Relaxed surfaces of Zr2InN (P63/mmc)

Miller indices refer to the conventional cell with roughly a = 3.3 Å, c = 14.8 Å. A slab's termination, or an adsorbate's site, needn't be the most stable one. Unless it was free, the lattice is the bulk crystal's, which may come from another functional.

A (10-10) slab (8 In, 8 N and 16 Zr atoms), relaxed in r2SCAN+rVV10:
32
Lattice="3.2799 0 0 0 14.8735 0 0 0 27.3087" pbc="T T F"
In 1.64 3.718 7.611
Zr 0 1.25 8.606
Zr 0 6.187 8.606
N 1.64 7.458 9.347
N 1.64 14.852 9.347
In 0 3.718 10.387
Zr 0 8.616 10.356
Zr 0 13.695 10.356
In 1.64 11.155 11.14
Zr 1.64 1.286 11.321
Zr 1.64 6.151 11.321
N 0 7.444 12.24
N 0 14.866 12.24
Zr 1.64 8.683 13.196
Zr 1.64 13.628 13.196
In 1.64 3.718 13.269
In 0 11.155 14.04
Zr 0 1.246 14.113
Zr 0 6.191 14.113
N 1.64 0.008 15.069
N 1.64 7.429 15.069
Zr 0 8.723 15.988
Zr 0 13.587 15.988
In 0 3.718 16.169
In 1.64 11.155 16.921
Zr 1.64 1.179 16.952
Zr 1.64 6.258 16.952
N 0 0.021 17.962
N 0 7.415 17.962
Zr 1.64 8.687 18.703
Zr 1.64 13.624 18.703
In 0 11.155 19.697

A (10-13) slab (20 In, 20 N and 40 Zr atoms), relaxed in r2SCAN+rVV10:
80
Lattice="3.2799 0 0 0 34.2833 0 0 0 27.3232" pbc="T T F"
N 0 6.31 7.687
In 1.64 10.224 8.497
In 0 27.259 8.507
Zr 0 4.472 8.56
Zr 1.64 7.112 8.637
Zr 1.64 21.59 8.59
Zr 1.64 32.924 8.639
N 1.64 14.363 8.694
Zr 0 15.835 8.689
N 0 31.443 8.657
In 0 1.27 8.818
In 1.64 18.461 8.87
Zr 0 24.159 8.924
Zr 0 12.864 8.994
Zr 1.64 29.949 8.974
N 1.64 5.117 9.886
N 0 22.19 9.969
Zr 1.64 3.012 10.939
In 0 8.765 10.88
Zr 0 20.171 10.989
In 1.64 25.878 10.964
Zr 0 31.61 11.019
Zr 1.64 14.495 11.061
N 0 12.92 11.215
N 1.64 30.033 11.189
Zr 0 5.668 11.345
Zr 1.64 11.376 11.439
Zr 1.64 22.805 11.396
Zr 0 28.486 11.427
In 1.64 34.254 11.379
In 0 17.123 11.451
N 0 3.63 12.384
N 1.64 20.771 12.457
Zr 0 1.617 13.433
In 1.64 7.312 13.404
Zr 1.64 30.205 13.444
Zr 0 13.072 13.481
Zr 1.64 18.758 13.494
In 0 24.453 13.46
N 1.64 11.493 13.662
N 0 28.635 13.662
Zr 1.64 4.229 13.829
Zr 0 9.915 13.842
In 1.64 15.675 13.919
Zr 0 21.37 13.89
Zr 1.64 27.065 13.879
In 0 32.817 13.863
N 1.64 2.216 14.866
N 0 19.357 14.939
Zr 1.64 0.182 15.927
In 0 5.864 15.872
Zr 1.64 11.611 15.884
In 1.64 23.017 15.944
Zr 0 28.784 15.896
Zr 0 17.318 15.978
N 0 10.067 16.108
N 1.64 27.237 16.134
Zr 0 2.815 16.334
Zr 1.64 8.492 16.262
Zr 0 25.66 16.304
In 0 14.222 16.443
Zr 1.64 19.974 16.384
In 1.64 31.392 16.359
N 0 0.797 17.354
N 1.64 17.87 17.438
Zr 0 10.123 18.329
Zr 1.64 27.321 18.349
Zr 0 33.111 18.4
In 1.64 4.526 18.453
In 0 21.717 18.505
Zr 0 7.152 18.634
N 1.64 8.624 18.629
Zr 1.64 1.397 18.733
Zr 1.64 15.875 18.687
Zr 1.64 24.346 18.684
N 0 25.827 18.666
In 1.64 12.763 18.826
Zr 0 18.515 18.763
In 0 30.012 18.816
N 0 16.677 19.636

A (0001) slab (2 In, 2 N and 4 Zr atoms), relaxed in r2SCAN+rVV10 with the first 3 atoms held:
8
Lattice="3.2799 0 0 -1.6399 2.8405 0 0 0 27.4072" pbc="T T F"
In 0 1.894 12.47
Zr 1.64 0.947 14.937
N 0 0 16.189
Zr 0 1.894 7.532
N 0 0 8.77
Zr 1.64 0.947 9.994
Zr 0 1.894 17.455
In 1.64 0.947 19.948

A (10-14) slab (10 In, 10 N and 20 Zr atoms), relaxed in r2SCAN+rVV10:
40
Lattice="3.2799 0 0 0 18.7167 0 0 0 25.5337" pbc="T T F"
In 1.64 9.36 7.496
Zr 1.64 6.103 7.573
N 1.64 13.544 8.153
Zr 0 12.01 8.269
Zr 0 15.018 8.34
N 1.64 4.248 8.42
In 1.64 17.658 8.841
Zr 1.64 2.202 9.06
In 0 7.738 9.714
Zr 0 4.677 9.816
N 0 2.493 10.509
Zr 1.64 10.248 10.533
N 0 11.811 10.487
Zr 1.64 13.391 10.514
Zr 0 0.342 11.223
In 0 15.975 11.228
Zr 1.64 2.877 12.029
In 1.64 5.987 12.076
N 1.64 0.737 12.767
Zr 0 8.518 12.783
N 1.64 10.095 12.767
Zr 0 11.672 12.751
In 1.64 14.203 13.458
Zr 1.64 17.314 13.505
Zr 0 1.132 14.311
In 0 4.216 14.306
Zr 1.64 6.799 15.02
N 0 8.38 15.046
Zr 1.64 9.943 15.001
N 0 17.697 15.025
Zr 0 15.513 15.718
In 0 12.452 15.82
Zr 1.64 17.989 16.474
In 1.64 2.532 16.693
N 1.64 15.943 17.114
Zr 0 5.172 17.194
Zr 0 8.18 17.265
N 1.64 6.646 17.381
In 1.64 10.831 18.038
Zr 1.64 14.088 17.96

A (1 0 -1 10) slab (16 In, 16 N and 32 Zr atoms), relaxed in r2SCAN+rVV10:
64
Lattice="3.2799 0 0 0 32.0632 0 0 0 25.5635" pbc="T T F"
Zr 1.64 5.443 7.518
N 0 6.935 8.003
In 0 15.576 8.016
Zr 1.64 20.853 8.209
In 0 30.583 8.295
N 1.64 22.957 8.524
Zr 1.64 25 8.461
Zr 0 2.867 8.714
Zr 1.64 8.154 8.779
In 1.64 13.089 9.208
N 1.64 4.272 9.384
Zr 0 18.313 9.399
N 0 20.554 9.695
In 1.64 27.977 9.651
Zr 1.64 0.384 10.047
Zr 0 5.731 10.028
Zr 0 22.768 9.952
In 0 10.383 10.248
N 0 1.812 10.72
Zr 1.64 15.761 10.721
N 1.64 17.989 10.951
In 0 25.579 11.091
Zr 1.64 20.22 11.209
Zr 1.64 3.208 11.336
Zr 0 29.968 11.482
In 1.64 7.756 11.75
Zr 0 13.154 11.825
N 1.64 31.394 12.049
N 0 15.419 12.218
Zr 0 17.666 12.53
In 1.64 23.023 12.543
Zr 0 0.728 12.709
Zr 1.64 27.52 12.855
In 0 5.225 13.021
Zr 1.64 10.581 13.033
N 1.64 12.829 13.345
N 0 28.917 13.515
Zr 1.64 15.094 13.739
In 0 20.491 13.814
Zr 1.64 30.343 14.082
Zr 0 25.039 14.227
Zr 0 8.028 14.354
In 1.64 2.669 14.473
N 0 10.259 14.612
Zr 0 12.487 14.843
N 1.64 26.435 14.843
In 1.64 17.865 15.315
Zr 1.64 22.516 15.536
Zr 0 27.864 15.517
Zr 1.64 5.48 15.612
In 0 0.271 15.913
N 1.64 7.694 15.869
Zr 1.64 9.935 16.165
N 0 23.975 16.18
In 0 15.159 16.356
Zr 0 20.094 16.785
Zr 1.64 25.381 16.849
N 0 5.291 17.04
Zr 0 3.248 17.103
In 1.64 29.728 17.268
Zr 0 7.395 17.354
In 1.64 12.671 17.548
N 1.64 21.312 17.561
Zr 0 22.804 18.045

A (10-13) slab (10 In, 10 N and 20 Zr atoms), relaxed in r2SCAN+rVV10 with the first 16 atoms held:
40
Lattice="3.2799 0 0 1.6399 17.1416 0 0 0 26.3025" pbc="T T F"
Zr 1.64 3.013 10.985
In 3.28 8.738 10.992
Zr 1.64 14.463 10.998
N 3.28 12.905 11.197
Zr 3.28 5.656 11.409
Zr 1.64 11.348 11.396
In 3.28 17.073 11.402
N 3.28 3.629 12.429
Zr 3.28 1.601 13.45
In 1.64 7.326 13.456
Zr 3.28 13.051 13.462
N 1.64 11.493 13.662
Zr 1.64 4.244 13.873
Zr 3.28 9.936 13.861
In 1.64 15.661 13.867
N 1.64 2.217 14.894
N 3.28 6.309 7.749
In 1.64 10.18 8.507
Zr 3.28 4.471 8.612
N 1.64 14.32 8.643
Zr 3.28 15.797 8.632
Zr 1.64 7.107 8.702
In 3.28 1.277 8.858
Zr 3.28 12.824 8.96
N 1.64 5.11 9.944
Zr 1.64 0.174 15.94
In 3.28 5.872 15.92
Zr 1.64 11.632 15.901
N 3.28 10.083 16.125
Zr 1.64 8.512 16.296
Zr 3.28 2.813 16.361
In 3.28 14.239 16.374
N 3.28 0.789 17.369
Zr 3.28 10.152 18.346
Zr 1.64 15.959 18.413
In 1.64 4.536 18.48
Zr 1.64 1.388 18.749
Zr 3.28 7.177 18.668
N 1.64 8.653 18.662
In 1.64 12.849 18.823

A (20-21) slab (16 In, 16 N and 32 Zr atoms), relaxed in r2SCAN+rVV10 with the first 28 atoms held:
64
Lattice="3.2799 0 0 1.6399 29.8823 0 0 0 28.1967" pbc="T T F"
Zr 1.64 20.513 11.741
In 1.64 3.072 11.978
N 3.28 14.266 12.096
In 1.64 25.461 12.214
Zr 1.64 8.019 12.451
Zr 3.28 0.526 12.686
N 3.28 21.669 12.803
Zr 1.64 12.93 12.92
Zr 3.28 5.437 13.155
In 1.64 17.878 13.392
N 3.28 29.072 13.51
In 3.28 10.385 13.628
Zr 1.64 22.826 13.865
Zr 3.28 15.333 14.1
N 1.64 6.593 14.217
Zr 1.64 27.736 14.333
Zr 3.28 20.243 14.569
In 3.28 2.802 14.806
N 1.64 13.996 14.924
In 3.28 25.191 15.042
Zr 3.28 7.749 15.278
Zr 1.64 0.256 15.514
N 1.64 21.399 15.631
Zr 3.28 12.66 15.747
Zr 1.64 5.167 15.983
In 3.28 17.608 16.22
N 1.64 28.802 16.337
In 1.64 10.115 16.455
Zr 3.28 5.994 7.767
In 1.64 18.431 7.84
N 1.64 7.197 8.523
Zr 3.28 15.865 8.593
In 3.28 3.183 9.087
Zr 3.28 20.811 9.055
N 1.64 14.528 9.208
Zr 3.28 8.246 9.634
N 1.64 22.011 9.917
Zr 1.64 0.73 9.993
Zr 3.28 13.279 10.103
Zr 1.64 5.671 10.33
In 3.28 18.163 10.578
N 1.64 29.271 10.62
In 1.64 10.684 10.678
Zr 3.28 23.052 11.046
Zr 1.64 15.633 11.303
N 3.28 6.875 11.397
Zr 3.28 28.041 11.522
Zr 3.28 22.581 16.67
Zr 1.64 15.018 16.913
N 3.28 6.29 17.072
Zr 3.28 27.44 17.138
Zr 1.64 20.026 17.382
In 1.64 2.521 17.651
N 3.28 13.778 17.825
In 1.64 24.916 17.856
Zr 1.64 7.445 17.967
Zr 1.64 29.783 18.323
Zr 1.64 12.433 18.439
N 3.28 21.075 18.502
In 3.28 9.844 19.18
N 3.28 28.544 19.243
Zr 1.64 22.273 19.366
Zr 1.64 27.206 19.849
In 3.28 24.641 20.598

A (30-32) slab (22 In, 22 N and 44 Zr atoms), relaxed in r2SCAN+rVV10 with the first 42 atoms held:
88
Lattice="3.2799 0 0 0 44.9807 0 0 0 27.8379" pbc="T T F"
Zr 1.64 15.399 11.573
Zr 0 22.895 11.573
In 1.64 2.852 11.885
In 0 40.335 11.885
Zr 1.64 20.292 12.196
Zr 0 27.788 12.196
N 0 14.037 12.354
N 1.64 36.527 12.354
Zr 0 0.285 12.512
Zr 1.64 7.782 12.512
In 1.64 25.222 12.824
In 0 32.719 12.824
Zr 0 5.178 13.135
Zr 1.64 12.675 13.135
N 0 21.414 13.294
N 1.64 43.904 13.294
Zr 1.64 30.153 13.452
Zr 0 37.65 13.452
In 0 10.109 13.763
In 1.64 17.606 13.763
Zr 1.64 35.046 14.075
Zr 0 42.543 14.075
N 1.64 6.301 14.233
N 0 28.791 14.233
Zr 0 15.04 14.391
Zr 1.64 22.537 14.391
In 0 2.493 14.702
In 1.64 39.977 14.702
Zr 0 19.933 15.014
Zr 1.64 27.43 15.014
N 1.64 13.678 15.172
N 0 36.168 15.172
Zr 0 7.423 15.33
Zr 1.64 44.907 15.33
In 0 24.864 15.642
In 1.64 32.36 15.642
Zr 1.64 4.82 15.953
Zr 0 12.317 15.953
N 1.64 21.055 16.111
N 0 43.546 16.111
Zr 0 29.794 16.269
Zr 1.64 37.291 16.269
Zr 0 5.904 7.767
In 1.64 18.336 8.242
N 1.64 7.082 8.56
Zr 1.64 35.779 8.707
Zr 0 15.733 8.882
In 0 3.054 8.997
N 1.64 14.373 9.455
Zr 0 20.685 9.537
N 0 36.957 9.502
Zr 0 8.095 9.703
Zr 1.64 0.574 9.827
In 1.64 32.91 9.919
Zr 1.64 5.5 10.318
Zr 0 13.1 10.319
N 1.64 21.873 10.429
N 0 44.194 10.41
Zr 1.64 37.961 10.653
In 1.64 10.496 10.826
Zr 0 30.431 10.784
In 0 17.966 10.963
N 1.64 29.054 11.349
Zr 0 35.358 11.254
Zr 1.64 42.939 11.274
N 0 6.671 11.423
In 1.64 9.741 16.57
In 0 17.25 16.61
Zr 0 34.728 16.885
Zr 1.64 42.155 16.868
N 0 5.906 17.075
Zr 0 22.173 17.06
N 1.64 28.521 17.132
Zr 1.64 14.612 17.199
In 1.64 2.12 17.537
In 0 39.601 17.505
Zr 0 27.142 17.679
Zr 1.64 7.031 18.009
N 1.64 35.735 18.043
N 0 13.346 18.082
Zr 0 44.462 18.128
In 1.64 24.525 18.372
Zr 1.64 11.981 18.64
Zr 0 36.906 18.95
N 1.64 43.193 19.005
In 0 9.379 19.3
Zr 0 41.834 19.567
In 1.64 39.245 20.238

A (10-18) slab (14 In, 14 N and 28 Zr atoms), relaxed in r2SCAN+rVV10:
56
Lattice="3.2799 0 0 0 27.1586 0 0 0 25.3918" pbc="T T F"
In 0 4.592 7.392
Zr 0 9.054 7.596
N 1.64 10.592 7.905
Zr 1.64 26.167 8.056
Zr 1.64 22.015 8.207
N 1.64 24.14 8.321
In 0 16.724 8.529
Zr 0 11.871 8.576
In 1.64 2.094 8.961
Zr 1.64 6.601 8.997
N 0 8.083 9.556
Zr 0 19.587 9.644
N 0 21.854 9.706
Zr 0 24.086 9.758
In 1.64 14.215 9.865
Zr 1.64 9.583 10.057
Zr 0 4.239 10.616
In 0 26.991 10.619
N 1.64 5.726 11.072
Zr 1.64 17.135 11.138
N 1.64 19.405 11.206
Zr 1.64 21.66 11.245
Zr 0 7.19 11.59
In 0 11.769 11.583
Zr 1.64 1.924 12.186
In 1.64 24.589 12.311
Zr 0 14.71 12.601
N 0 3.392 12.696
N 0 16.972 12.696
Zr 0 19.233 12.791
In 1.64 9.354 13.08
Zr 1.64 4.86 13.205
In 0 22.174 13.809
Zr 0 26.753 13.801
Zr 1.64 12.283 14.147
N 1.64 14.538 14.186
N 1.64 1.058 14.32
Zr 1.64 16.808 14.254
Zr 0 2.545 14.776
In 0 6.952 14.772
Zr 1.64 24.36 15.335
In 1.64 19.728 15.527
Zr 0 9.857 15.633
N 0 12.089 15.685
Zr 0 14.356 15.747
N 0 25.86 15.836
Zr 1.64 0.184 16.394
In 1.64 4.691 16.43
Zr 0 22.072 16.816
In 0 17.219 16.863
N 1.64 9.804 17.071
Zr 1.64 11.928 17.185
Zr 1.64 7.776 17.336
N 1.64 23.351 17.487
Zr 0 24.889 17.796
In 0 2.192 18

A (1 0 -1 10) slab (16 In, 16 N and 32 Zr atoms), relaxed in r2SCAN+rVV10 with the first 34 atoms held:
64
Lattice="3.2799 0 0 0 32.0632 0 0 0 29.0548" pbc="T T F"
Zr 1.64 0.447 11.881
Zr 0 5.803 11.903
In 0 10.302 12.331
Zr 1.64 15.64 12.32
N 0 1.867 12.551
N 1.64 17.898 12.551
Zr 1.64 20.157 12.782
In 0 25.495 12.771
Zr 1.64 3.286 13.221
Zr 0 29.994 13.199
In 1.64 7.786 13.649
Zr 0 13.124 13.638
N 0 15.382 13.869
N 1.64 31.414 13.869
Zr 0 17.64 14.099
In 1.64 22.978 14.088
Zr 0 0.77 14.539
Zr 1.64 27.478 14.516
In 0 5.269 14.967
Zr 1.64 10.607 14.955
N 1.64 12.866 15.186
N 0 28.897 15.186
Zr 1.64 15.124 15.417
In 0 20.462 15.406
Zr 0 24.961 15.834
Zr 1.64 30.317 15.856
In 1.64 2.753 16.284
Zr 0 8.091 16.273
N 0 10.349 16.504
N 1.64 26.381 16.504
Zr 0 12.608 16.735
In 1.64 17.946 16.723
Zr 1.64 22.445 17.152
Zr 0 27.801 17.174
In 0 3.539 7.54
In 1.64 1.101 8.799
Zr 1.64 5.507 9.286
Zr 1.64 20.619 9.783
N 0 6.955 9.859
N 1.64 22.636 10.046
In 0 30.538 10.116
Zr 0 2.963 10.624
Zr 1.64 8.204 10.648
Zr 0 18.156 11.026
N 1.64 4.389 11.221
N 0 20.495 11.287
Zr 0 22.792 11.282
In 1.64 27.983 11.461
Zr 1.64 5.56 17.558
In 0 0.259 17.735
N 1.64 7.815 17.786
N 0 23.849 17.837
Zr 1.64 10.06 18.03
Zr 0 20.041 18.403
Zr 1.64 25.277 18.426
In 1.64 29.766 18.92
Zr 0 3.092 18.953
N 0 5.305 19.046
N 1.64 21.287 19.194
Zr 0 7.543 19.327
Zr 0 22.734 19.771
In 0 27.154 20.24
Zr 1.64 5.108 20.537
In 1.64 24.712 21.502

A (10-11) slab (16 In, 16 N and 32 Zr atoms), relaxed in r2SCAN+rVV10:
64
Lattice="3.2799 0 0 0 30.2846 0 0 0 26.1602" pbc="T T F"
In 1.64 3.31 7.818
N 0 7.455 7.784
In 0 18.57 7.867
Zr 0 0.743 8.338
Zr 1.64 15.999 8.376
Zr 1.64 8.35 8.611
Zr 0 23.454 8.765
N 1.64 29.649 8.844
N 0 14.618 8.857
Zr 0 5.76 8.962
Zr 1.64 20.914 9.183
Zr 1.64 13.295 9.628
Zr 0 28.345 9.633
In 0 10.688 9.929
In 1.64 25.738 10.017
N 1.64 6.758 10.166
N 0 21.929 10.354
In 0 2.942 10.517
In 1.64 18.137 10.606
Zr 1.64 0.349 10.992
Zr 0 15.541 11.04
Zr 0 7.791 11.418
Zr 1.64 22.952 11.506
N 1.64 14.083 11.695
N 0 29.182 11.68
Zr 1.64 5.18 11.835
Zr 0 20.354 11.962
Zr 0 12.671 12.391
Zr 1.64 27.803 12.426
In 1.64 10.058 12.716
In 0 25.205 12.831
N 0 6.205 13.008
N 1.64 21.415 13.152
In 1.64 2.415 13.329
In 0 17.563 13.444
Zr 0 30.102 13.734
Zr 1.64 14.949 13.769
Zr 1.64 7.266 14.198
Zr 0 22.441 14.325
N 0 13.537 14.466
N 1.64 28.723 14.48
Zr 0 4.668 14.654
Zr 1.64 19.83 14.743
Zr 1.64 12.08 15.12
Zr 0 27.271 15.169
In 0 9.484 15.555
In 1.64 24.679 15.643
N 1.64 5.692 15.806
N 0 20.863 15.994
In 0 1.882 16.143
In 1.64 16.933 16.231
Zr 0 14.325 16.532
Zr 1.64 29.56 16.528
Zr 0 6.706 16.977
Zr 1.64 21.86 17.198
N 1.64 13.003 17.303
N 0 28.256 17.316
Zr 1.64 4.166 17.395
Zr 0 19.271 17.55
Zr 0 11.621 17.784
Zr 1.64 26.877 17.822
In 1.64 9.05 18.293
In 0 24.31 18.342
N 1.64 20.166 18.376

A (10-11) slab (8 In, 8 N and 16 Zr atoms), relaxed in r2SCAN+rVV10 with the first 12 atoms held:
32
Lattice="3.2799 0 0 1.6399 15.1423 0 0 0 25.9277" pbc="T T F"
Zr 1.64 0.342 10.99
Zr 3.28 7.824 11.455
N 1.64 14.077 11.685
Zr 1.64 5.187 11.915
Zr 3.28 12.669 12.38
In 1.64 10.069 12.848
N 3.28 6.239 13.08
In 1.64 2.409 13.313
Zr 1.64 14.951 13.78
Zr 1.64 7.291 14.245
N 3.28 13.544 14.475
Zr 3.28 4.654 14.705
In 1.64 3.347 7.849
N 3.28 7.449 7.831
Zr 3.28 0.785 8.336
Zr 1.64 8.351 8.646
N 3.28 14.544 8.828
Zr 3.28 5.769 9.028
Zr 1.64 13.237 9.613
In 3.28 10.66 9.987
N 1.64 6.772 10.225
In 3.28 2.956 10.548
Zr 1.64 12.115 15.154
In 3.28 9.509 15.625
N 1.64 5.7 15.848
In 3.28 1.857 16.18
Zr 3.28 14.369 16.549
Zr 3.28 6.712 17.021
N 1.64 13.052 17.328
Zr 1.64 4.16 17.431
Zr 3.28 11.671 17.817
In 1.64 9.082 18.337
